Relaxed structures: In0.5625Al0.0625Ga0.375As/In0.0625Al0.9375As on InP(001)

Each layer is strained to the substrate's lattice, and an alloy is one quasirandom cell.

A superlattice of the two layers (Al24As48Ga7In17), relaxed in r2SCAN:
96
Lattice="8.3226 0 0 0 8.3226 0 0 0 34.1897" pbc="T T T"
In 8.299 4.148 0.717
In 4.184 0.016 0.774
In 8.296 0.018 0.762
Al 4.181 4.142 0.756
As 2.169 4.159 2.135
As 6.153 4.075 2.223
As 2.074 8.315 2.301
As 6.244 0.094 2.388
Ga 6.23 2.144 3.749
In 2.091 2.136 3.771
In 2.092 6.176 3.783
In 6.23 6.187 3.782
As 4.273 2.181 5.228
As 8.211 2.189 5.209
As 8.321 6.133 5.338
As 4.162 6.138 5.36
In 4.2 0.037 6.729
In 8.281 0.037 6.731
Ga 4.2 4.119 6.733
Ga 8.285 4.121 6.726
As 2.081 4.053 8.043
As 2.088 0.104 8.232
As 6.243 4.154 8.155
As 6.23 8.317 8.343
Ga 2.095 2.133 9.576
Ga 6.231 2.124 9.591
In 2.101 6.187 9.595
Ga 6.232 6.188 9.604
As 0.003 2.109 10.899
As 4.163 2.191 10.967
As 8.218 6.228 11.016
As 4.276 6.136 11.086
In 4.199 0.042 12.489
In 8.277 0.048 12.506
Al 4.2 4.123 12.488
In 8.283 4.126 12.539
As 2.202 4.156 13.888
As 2.082 0 14.003
As 6.117 4.044 14.022
As 6.232 0.12 14.135
In 2.12 2.118 15.514
In 2.127 6.2 15.505
In 6.197 6.209 15.51
Ga 6.193 2.122 15.554
As 8.233 2.205 16.933
As 0.002 6.123 17.009
As 4.244 2.086 17.073
As 4.161 6.241 17.149
Al 4.178 0.015 18.447
In 8.309 0.022 18.389
Al 4.176 4.148 18.449
Al 8.305 4.145 18.432
As 2.076 4.14 19.789
As 6.244 4.158 19.824
As 2.165 0.017 19.856
As 6.159 0.003 19.889
Al 2.091 2.093 21.189
Al 6.23 2.093 21.198
Al 2.091 6.227 21.157
Al 6.231 6.229 21.19
As 0.002 2.078 22.532
As 0.008 6.244 22.519
As 4.153 6.234 22.537
As 4.158 2.088 22.552
Al 0.002 4.163 23.88
Al 4.158 4.164 23.883
Al 0.002 8.32 23.886
Al 4.158 8.32 23.891
As 2.079 0 25.25
As 2.089 4.162 25.226
As 6.233 4.163 25.223
As 6.243 8.321 25.246
Al 2.093 2.093 26.586
Al 6.23 2.093 26.586
Al 2.093 6.23 26.585
Al 6.23 6.23 26.586
As 0.002 2.169 27.899
As 0.001 6.154 27.894
As 4.159 2.08 27.965
As 4.16 6.244 27.959
Al 0.003 4.165 29.33
Al 4.159 4.165 29.318
Al 4.159 8.319 29.327
In 0.004 8.32 29.37
As 2.087 4.17 30.693
As 6.237 4.165 30.677
As 2.204 8.314 30.81
As 6.12 8.32 30.794
Al 2.119 2.11 32.078
Al 6.206 2.111 32.068
Al 2.122 6.212 32.114
Al 6.207 6.213 32.081
As 8.32 2.071 33.329
As 8.308 6.255 33.365
As 4.167 2.189 33.464
As 4.185 6.135 33.502
